Relaxed surfaces of Pt6Co (P-3m1)

Miller indices refer to the conventional cell with roughly a = 2.7 Å, c = 31.8 Å. A slab's termination, or an adsorbate's site, needn't be the most stable one. Unless it was free, the lattice is the bulk crystal's, which may come from another functional.

A (0001) slab (2 Co and 12 Pt atoms), relaxed in r2SCAN:
14
Lattice="2.745 0 0 -1.3725 2.3772 0 0 0 43.5462" pbc="T T F"
Pt 1.372 0.792 7.124
Co 0 1.585 9.19
Pt 0 0 11.262
Pt 1.372 0.792 13.643
Pt 0 1.585 15.977
Pt 0 0 18.296
Pt 1.372 0.792 20.613
Pt 0 1.585 22.933
Pt 0 0 25.25
Pt 1.372 0.792 27.57
Pt 0 1.585 29.903
Pt 0 0 32.285
Co 1.372 0.792 34.356
Pt 0 1.585 36.422

A (10-13) slab (10 Co and 60 Pt atoms), relaxed in r2SCAN with the first 26 atoms held:
70
Lattice="2.745 0 0 1.3725 32.5903 0 0 0 25.5527" pbc="T T F"
Pt 1.372 5.69 10.692
Co 2.745 17.012 10.795
Pt 2.745 3.236 10.954
Pt 1.372 14.815 11.114
Pt 1.372 0.795 11.218
Pt 1.372 30.948 11.484
Pt 2.745 28.51 11.749
Pt 1.372 26.073 12.015
Pt 1.372 12.054 12.119
Pt 2.745 23.632 12.279
Co 2.745 9.856 12.438
Pt 1.372 21.178 12.541
Pt 1.372 7.667 12.76
Pt 2.745 18.681 12.793
Pt 2.745 5.169 13.011
Co 1.372 16.492 13.114
Pt 1.372 2.716 13.273
Pt 2.745 14.294 13.434
Pt 2.745 0.275 13.538
Pt 2.745 30.428 13.803
Pt 1.372 27.99 14.069
Pt 2.745 25.553 14.334
Pt 2.745 11.533 14.439
Pt 1.372 23.112 14.599
Co 1.372 9.336 14.758
Pt 2.745 20.658 14.861
Pt 2.742 29.236 7.234
Pt 1.37 26.886 7.305
Pt 2.74 24.565 7.558
Pt 1.369 13.011 7.662
Pt 1.365 22.205 7.871
Co 2.729 10.791 7.969
Pt 1.37 8.579 8.117
Pt 2.739 19.788 8.219
Pt 2.743 6.107 8.344
Pt 1.37 3.689 8.589
Pt 2.756 15.327 8.731
Co 1.401 17.529 8.667
Pt 2.743 1.302 8.821
Pt 2.743 31.518 8.971
Pt 1.371 29.082 9.497
Pt 2.745 26.598 9.697
Pt 2.745 12.544 9.9
Pt 1.373 24.177 9.957
Co 1.369 10.308 10.107
Pt 2.744 21.744 10.242
Pt 2.74 8.147 10.466
Pt 1.37 19.234 10.525
Pt 2.742 7.114 15.028
Pt 1.368 18.2 15.087
Pt 1.372 4.603 15.311
Co 2.742 16.04 15.445
Pt 2.746 2.17 15.595
Pt 1.373 13.804 15.653
Pt 2.745 32.34 15.855
Pt 1.371 29.855 16.056
Pt 2.743 27.419 16.582
Pt 1.37 25.045 16.731
Pt 1.384 11.02 16.821
Co 2.774 8.818 16.886
Pt 2.742 22.657 16.964
Pt 1.371 20.24 17.209
Pt 1.366 6.558 17.334
Pt 2.742 17.768 17.436
Co 1.356 15.556 17.584
Pt 2.737 4.141 17.681
Pt 2.742 13.337 17.891
Pt 1.368 1.78 17.995
Pt 1.37 32.049 18.248
Pt 2.742 29.699 18.319

A (10-17) slab (10 Co and 60 Pt atoms), relaxed in r2SCAN:
70
Lattice="2.745 0 0 1.3725 35.8912 0 0 0 27.1147" pbc="T T F"
Pt 2.745 15.424 6.792
Co 1.372 17.541 6.952
Pt 2.745 19.643 7.484
Pt 1.372 22.001 7.912
Pt 2.745 24.329 8.296
Pt 1.372 13.869 8.614
Pt 1.372 26.654 8.664
Pt 2.745 28.983 9.035
Co 2.745 15.982 9.195
Pt 1.372 18.217 9.435
Pt 1.372 31.312 9.439
Pt 2.745 33.632 9.885
Pt 2.745 20.679 10.024
Pt 2.745 0.051 10.392
Pt 1.372 23.052 10.466
Pt 2.745 12.617 10.57
Pt 2.745 25.388 10.855
Pt 1.372 2.356 10.967
Co 1.372 14.783 11.042
Pt 1.372 27.717 11.22
Pt 2.745 4.701 11.55
Pt 2.745 16.985 11.473
Pt 2.745 30.047 11.597
Pt 1.372 19.396 12.026
Pt 1.372 32.382 12.022
Co 1.372 6.776 12.175
Pt 2.745 8.896 12.393
Pt 1.372 11.399 12.524
Pt 2.745 34.723 12.497
Pt 2.745 21.768 12.552
Pt 1.372 24.12 12.985
Pt 2.745 1.181 13.063
Co 2.745 13.603 13.074
Pt 2.745 26.458 13.375
Pt 1.372 15.763 13.464
Pt 1.372 3.597 13.65
Pt 1.372 28.792 13.738
Co 2.745 5.757 14.04
Pt 2.745 18.178 14.052
Pt 2.745 31.129 14.128
Pt 1.372 7.961 14.59
Pt 1.372 20.527 14.618
Pt 1.372 33.482 14.561
Pt 2.745 10.464 14.721
Co 1.372 12.584 14.939
Pt 2.745 22.868 15.092
Pt 2.745 35.854 15.087
Pt 1.372 25.203 15.516
Pt 2.745 2.375 15.64
Pt 2.745 14.659 15.563
Pt 2.745 27.533 15.894
Co 1.372 4.577 16.071
Pt 1.372 17.003 16.148
Pt 1.372 29.861 16.258
Pt 2.745 6.742 16.544
Pt 2.745 32.197 16.647
Pt 2.745 19.308 16.723
Pt 1.372 34.57 17.088
Pt 1.372 21.618 17.229
Pt 1.372 1.142 17.677
Pt 2.745 23.937 17.675
Co 2.745 3.377 17.919
Pt 1.372 26.266 18.078
Pt 2.745 28.594 18.449
Pt 1.372 5.49 18.5
Pt 1.372 30.919 18.817
Pt 2.745 33.247 19.201
Pt 1.372 35.607 19.628
Co 1.372 1.817 20.161
Pt 2.745 3.934 20.321

A (10-12) slab (10 Co and 60 Pt atoms, net moment 3.4 μB), relaxed in r2SCAN with the first 25 atoms held:
70
Lattice="2.745 0 0 0 32.1539 0 0 0 25.6864" pbc="T T F"
Co 1.372 18.18 10.809
Pt 1.372 29.717 10.931
Pt 1.372 9.353 11.092
Pt 0 16.012 11.286
Pt 0 27.306 11.372
Pt 0 6.88 11.523
Pt 1.372 24.89 11.812
Pt 1.372 4.452 11.961
Pt 0 22.462 12.25
Pt 0 2.036 12.401
Pt 0 13.33 12.487
Pt 1.372 19.989 12.682
Pt 1.372 31.778 12.842
Co 1.372 11.162 12.964
Co 0 17.828 13.16
Pt 0 29.366 13.282
Pt 0 9.002 13.443
Pt 1.372 15.66 13.637
Pt 1.372 26.954 13.723
Pt 1.372 6.528 13.874
Pt 0 24.539 14.163
Pt 0 4.1 14.312
Pt 1.372 22.11 14.601
Pt 1.372 1.685 14.752
Pt 1.372 12.979 14.839
Pt 1.372 25.352 7.242
Pt 1.372 4.773 7.42
Pt 0 23.021 7.508
Pt 0 2.435 7.652
Pt 0 13.956 7.966
Pt 1.372 20.703 8.037
Pt 1.372 0.139 8.066
Co 1.372 11.781 8.457
Pt 0 29.974 8.497
Pt 0 9.6 8.717
Co 0 18.502 8.694
Pt 1.372 27.651 8.819
Pt 1.372 16.321 8.874
Pt 1.372 7.182 9.036
Pt 0 25.298 9.526
Pt 0 4.788 9.684
Pt 1.372 22.847 9.919
Pt 1.372 2.33 10.054
Pt 1.372 13.67 10.239
Pt 0 20.363 10.382
Pt 0 32.09 10.487
Co 0 11.465 10.621
Pt 0 19.689 15.001
Pt 0 31.442 15.193
Co 0 10.826 15.346
Co 1.372 17.553 15.475
Pt 1.372 29.035 15.63
Pt 1.372 8.637 15.734
Pt 0 15.339 15.881
Pt 0 26.575 16.013
Pt 0 6.092 16.153
Pt 1.372 24.202 16.7
Pt 1.372 3.681 16.849
Pt 0 21.841 16.994
Pt 0 1.356 17.183
Pt 0 12.679 17.255
Pt 1.372 19.415 17.373
Co 1.372 10.487 17.45
Pt 1.372 31.192 17.616
Co 0 17.235 17.652
Pt 0 28.895 18.036
Pt 0 8.322 18.06
Pt 1.372 15.057 18.15
Pt 1.372 26.563 18.285
Pt 1.372 5.939 18.433

A (10-10) slab (10 Co and 60 Pt atoms), relaxed in r2SCAN with the first 28 atoms held:
70
Lattice="2.745 0 0 0 31.8005 0 0 0 26.1061" pbc="T T F"
Pt 1.372 5.804 11.072
Co 1.372 12.589 11.072
Pt 1.372 17.137 11.072
Pt 1.372 23.659 11.072
Pt 1.372 30.64 11.072
Pt 0 3.48 11.864
Pt 0 10.523 11.864
Pt 0 21.277 11.864
Pt 0 28.32 11.864
Pt 1.372 1.161 12.657
Pt 1.372 8.141 12.657
Pt 1.372 14.663 12.657
Co 1.372 19.211 12.657
Pt 1.372 25.996 12.657
Pt 0 5.804 13.449
Co 0 12.589 13.449
Pt 0 17.137 13.449
Pt 0 23.659 13.449
Pt 0 30.64 13.449
Pt 1.372 3.48 14.242
Pt 1.372 10.523 14.242
Pt 1.372 21.277 14.242
Pt 1.372 28.32 14.242
Pt 0 1.161 15.034
Pt 0 8.141 15.034
Pt 0 14.663 15.034
Co 0 19.211 15.034
Pt 0 25.996 15.034
Pt 0 3.112 7.278
Pt 0 10.075 7.295
Pt 1.372 0.867 7.874
Pt 1.372 7.811 7.884
Pt 1.372 14.571 8.013
Pt 1.372 25.828 8.061
Pt 0 5.606 8.503
Co 1.372 19.031 8.472
Co 0 12.477 8.615
Pt 0 16.94 8.625
Pt 0 30.483 8.613
Pt 0 23.575 8.651
Pt 1.372 28.269 9.307
Pt 1.372 21.338 9.393
Pt 1.372 3.442 9.548
Pt 1.372 10.478 9.552
Pt 0 1.112 10.284
Pt 0 8.067 10.287
Pt 0 14.627 10.344
Pt 0 26.034 10.347
Co 0 19.242 10.417
Co 1.372 12.558 15.688
Pt 1.372 5.766 15.759
Pt 1.372 17.173 15.762
Pt 1.372 23.733 15.819
Pt 1.372 30.688 15.822
Pt 0 21.322 16.554
Pt 0 28.358 16.558
Pt 0 10.462 16.713
Pt 0 3.531 16.799
Pt 1.372 1.316 17.493
Pt 1.372 8.225 17.455
Pt 1.372 14.86 17.482
Co 1.372 19.322 17.489
Co 0 12.769 17.633
Pt 1.372 26.193 17.603
Pt 0 5.971 18.044
Pt 0 17.229 18.094
Pt 0 23.988 18.222
Pt 0 30.932 18.233
Pt 1.372 21.724 18.811
Pt 1.372 28.686 18.828

A (10-17) slab (10 Co and 60 Pt atoms), relaxed in r2SCAN:
70
Lattice="2.745 0 0 1.3725 35.8912 0 0 0 24.5167" pbc="T T F"
Pt 1.378 23.038 7.259
Pt 2.748 25.406 7.453
Pt 1.372 2.424 7.594
Pt 2.754 4.822 7.778
Pt 2.773 12.005 7.862
Pt 1.374 27.71 7.868
Co 1.392 6.964 8.036
Pt 2.753 9.172 8.219
Co 1.417 14.123 8.204
Pt 2.752 16.328 8.186
Pt 2.75 20.984 8.249
Pt 1.376 18.671 8.29
Pt 2.746 30.005 8.368
Pt 1.374 32.281 8.928
Pt 2.745 34.546 9.361
Pt 2.745 1.019 9.461
Pt 1.374 24.165 9.545
Pt 1.369 3.695 9.947
Pt 1.39 11.018 9.987
Pt 2.745 26.631 10.044
Co 2.729 5.899 10.118
Co 2.745 13.234 10.161
Pt 1.366 8.132 10.329
Pt 1.374 15.453 10.386
Pt 1.373 28.981 10.545
Pt 2.747 17.95 10.584
Pt 1.375 20.416 10.635
Pt 2.745 31.271 11.119
Pt 2.745 22.737 11.296
Pt 1.374 33.573 11.623
Pt 1.376 0.159 11.731
Pt 2.741 2.675 12.029
Pt 1.372 25.252 11.956
Pt 2.755 10.043 12.103
Co 1.358 4.897 12.208
Co 1.388 12.256 12.308
Pt 2.735 7.111 12.413
Pt 2.75 14.479 12.486
Pt 2.745 27.793 12.563
Pt 1.369 16.995 12.785
Pt 2.743 19.474 12.891
Pt 1.372 30.308 13.222
Pt 1.372 21.776 13.399
Pt 2.742 32.63 13.881
Pt 1.37 35.095 13.933
Pt 2.745 24.065 13.975
Pt 1.371 1.701 14.129
Pt 1.379 9.021 14.186
Co 2.745 3.92 14.355
Co 2.761 11.255 14.397
Pt 1.355 6.136 14.53
Pt 1.372 26.415 14.476
Pt 1.376 13.459 14.568
Pt 2.744 28.881 14.973
Pt 2.745 16.138 15.054
Pt 1.372 18.503 15.153
Pt 2.744 20.768 15.59
Pt 1.371 23.043 16.152
Pt 2.742 34.374 16.227
Pt 2.739 0.826 16.33
Co 1.328 3.031 16.311
Pt 2.737 7.983 16.297
Pt 1.367 32.061 16.268
Co 1.353 10.191 16.479
Pt 2.717 5.149 16.654
Pt 2.736 12.333 16.737
Pt 2.743 25.337 16.653
Pt 1.373 14.731 16.919
Pt 1.37 27.641 17.067
Pt 2.739 30.009 17.259

A (10-11) slab (10 Co and 60 Pt atoms, net moment 0.5 μB), relaxed in r2SCAN with the first 26 atoms held:
70
Lattice="2.745 0 0 1.3725 31.8892 0 0 0 25.7758" pbc="T T F"
Pt 1.372 0.744 10.845
Pt 2.745 10.14 10.752
Pt 1.372 23.298 10.941
Pt 1.372 7.705 11.365
Pt 1.372 30.259 11.462
Pt 2.745 20.864 11.554
Pt 1.372 14.209 11.851
Pt 2.745 5.315 11.981
Pt 2.745 27.887 12.079
Co 1.372 18.744 12.19
Co 2.745 12.082 12.487
Pt 1.372 2.939 12.598
Pt 1.372 25.51 12.696
Pt 2.745 16.617 12.826
Pt 1.372 9.962 13.123
Pt 2.745 0.567 13.215
Pt 2.745 23.121 13.312
Pt 2.745 7.528 13.736
Pt 2.745 30.082 13.832
Pt 1.372 20.686 13.925
Pt 2.745 14.032 14.222
Pt 1.372 5.138 14.352
Pt 1.372 27.71 14.45
Co 2.745 18.567 14.561
Co 1.372 11.904 14.857
Pt 2.745 2.762 14.969
Pt 1.381 14.42 7.263
Pt 2.746 5.333 7.417
Pt 2.75 27.994 7.49
Pt 1.374 3.023 7.822
Co 2.761 12.317 7.909
Co 1.404 18.901 7.949
Pt 1.381 25.7 7.913
Pt 2.771 16.779 8.013
Pt 2.746 0.771 8.386
Pt 1.375 10.176 8.36
Pt 2.757 23.446 8.517
Pt 2.746 7.804 8.855
Pt 2.746 30.385 8.896
Pt 1.392 21.119 9.095
Pt 2.746 14.352 9.575
Pt 1.373 5.484 9.683
Pt 1.374 28.091 9.774
Co 2.734 18.956 9.912
Co 1.373 12.195 10.09
Pt 2.746 3.076 10.231
Pt 2.747 25.676 10.338
Pt 1.377 16.8 10.457
Pt 1.373 16.456 15.129
Pt 2.745 25.427 15.093
Pt 2.747 9.755 15.44
Pt 1.373 0.425 15.578
Pt 1.373 23.04 15.635
Pt 1.374 7.263 16.044
Pt 1.373 29.916 16.14
Pt 2.745 20.527 16.235
Pt 1.359 13.869 16.656
Pt 2.749 4.938 16.913
Co 2.717 11.718 17.03
Co 1.365 18.43 16.998
Pt 2.745 27.655 17.044
Pt 1.375 2.678 17.437
Pt 2.741 16.252 17.423
Pt 1.373 25.389 17.532
Pt 1.375 9.61 17.792
Pt 2.747 0.436 17.999
Pt 2.745 23.133 18.022
Pt 2.75 7.282 18.34
Pt 2.746 30.036 18.429
Pt 1.371 20.829 18.493

A (01-15) slab (10 Co and 60 Pt atoms, net moment 0.3 μB), relaxed in r2SCAN with the first 26 atoms held:
70
Lattice="2.745 0 0 -1.3725 33.9492 0 0 0 25.1147" pbc="T T F"
Pt 1.372 26.293 10.654
Co 0 19.105 10.802
Pt 0 9.857 10.875
Pt 1.372 2.428 11.114
Pt 1.372 29.025 11.324
Co 0 12.347 11.636
Pt 0 21.595 11.564
Pt 1.372 5.159 11.785
Pt 1.372 31.752 11.997
Pt 0 24.381 12.214
Pt 1.372 17.44 12.271
Pt 0 14.845 12.395
Pt 1.372 7.903 12.451
Pt 0 0.532 12.669
Pt 0 27.125 12.88
Co 1.372 19.937 13.029
Pt 1.372 10.69 13.102
Pt 0 3.26 13.341
Pt 0 29.857 13.551
Pt 1.372 22.427 13.79
Co 1.372 13.179 13.863
Pt 0 5.992 14.012
Pt 0 32.585 14.223
Pt 1.372 25.214 14.441
Pt 0 18.272 14.497
Pt 1.372 15.677 14.621
Pt 0.002 20.008 7.168
Pt 1.373 3.389 7.524
Co 0.033 10.747 7.673
Pt -0.002 22.739 7.83
Pt 1.373 29.965 7.751
Pt 1.377 15.658 7.943
Pt 0.006 13.234 7.968
Pt 1.374 6.078 8.07
Pt 1.374 32.636 8.225
Pt 0.001 25.343 8.425
Co 1.375 18.261 8.467
Pt 0.001 1.358 8.616
Pt 1.399 8.851 8.599
Pt 0.001 27.971 8.924
Pt 1.373 20.75 9.367
Co 1.357 11.553 9.488
Pt 0 4.268 9.643
Pt 0.001 30.888 9.859
Pt 0.002 16.666 10.042
Pt 1.374 23.542 10.029
Pt 0.005 7.079 10.226
Pt 1.371 14.021 10.223
Pt 0.001 33.713 10.381
Pt 0 8.679 14.698
Pt 1.373 1.303 14.953
Pt 1.372 27.969 15.09
Co -0.02 20.741 15.198
Pt 0 11.525 15.287
Pt 1.372 4.131 15.485
Pt 1.373 30.752 15.709
Co -0.002 14.035 16.149
Pt 0.025 23.441 16.07
Pt 1.373 7 16.455
Pt -0.001 26.182 16.646
Pt 1.377 19.069 16.741
Pt 1.374 33.629 16.698
Pt 0.001 16.627 16.754
Pt 1.369 9.615 16.875
Co 1.406 21.553 17.01
Pt 0.001 2.355 17.108
Pt 0 28.91 17.259
Pt 1.37 12.309 17.479
Pt -0.001 4.999 17.62
Pt 0.001 31.607 17.835

A (01-11) slab (10 Co and 60 Pt atoms, net moment 0.3 μB), relaxed in r2SCAN with the first 25 atoms held:
70
Lattice="2.745 0 0 -1.3725 31.8892 0 0 0 25.7097" pbc="T T F"
Pt 1.372 8.532 10.887
Pt 0 17.562 11.006
Pt 1.372 28.773 10.963
Co 0 13.027 11.345
Pt 1.372 1.571 11.407
Pt 1.372 21.75 11.488
Pt 0 6.261 11.851
Pt 0 26.515 11.926
Pt 1.372 11.026 12.29
Co 0 19.749 12.432
Pt 1.372 31.204 12.37
Pt 1.372 4.002 12.815
Pt 0 15.213 12.771
Pt 1.372 24.243 12.891
Pt 0 8.709 13.257
Pt 0 28.95 13.334
Pt 1.372 17.739 13.377
Co 1.372 13.204 13.716
Pt 0 1.748 13.778
Pt 0 21.927 13.859
Pt 1.372 6.438 14.222
Pt 1.372 26.692 14.297
Pt 0 11.203 14.66
Pt 0 31.382 14.741
Co 1.372 19.926 14.803
Pt -0.001 5.545 7.317
Pt -0.007 25.923 7.34
Pt 1.375 10.325 7.735
Pt 1.371 30.627 7.769
Pt 1.371 3.341 7.978
Pt -0.004 14.806 8.138
Pt 1.362 23.752 8.11
Co -0.025 19.279 8.191
Pt 0 8.089 8.412
Pt -0.003 28.421 8.375
Pt 1.355 17.207 8.587
Pt -0.002 1.218 8.821
Co 1.373 12.753 8.855
Pt -0.013 21.604 9.024
Pt 1.372 5.991 9.567
Pt 1.37 26.345 9.613
Pt -0.001 10.842 9.971
Pt -0.001 31.013 10.046
Co 1.393 19.593 10.141
Pt 0 3.722 10.407
Pt 1.37 15.006 10.462
Pt 0 24.046 10.528
Pt 1.373 15.396 15.133
Pt -0.001 4.258 15.221
Pt 0 24.49 15.249
Pt 1.371 8.856 15.576
Pt -0.002 17.947 15.683
Pt 1.372 29.151 15.662
Co 0.019 13.358 16.003
Pt 1.371 1.967 16.083
Pt 1.371 22.14 16.161
Pt -0.006 6.703 16.786
Pt -0.002 27.059 16.848
Pt 1.362 11.373 17.12
Co 0.002 20.215 17.246
Pt 1.371 31.784 17.309
Pt -0.016 15.767 17.556
Pt 1.371 24.901 17.629
Pt 1.368 4.594 17.662
Pt -0.007 9.142 17.87
Co 1.35 13.694 17.944
Pt -0.001 29.574 17.926
Pt 1.369 18.175 18.003
Pt -0.003 2.41 18.345
Pt 0.001 22.688 18.389
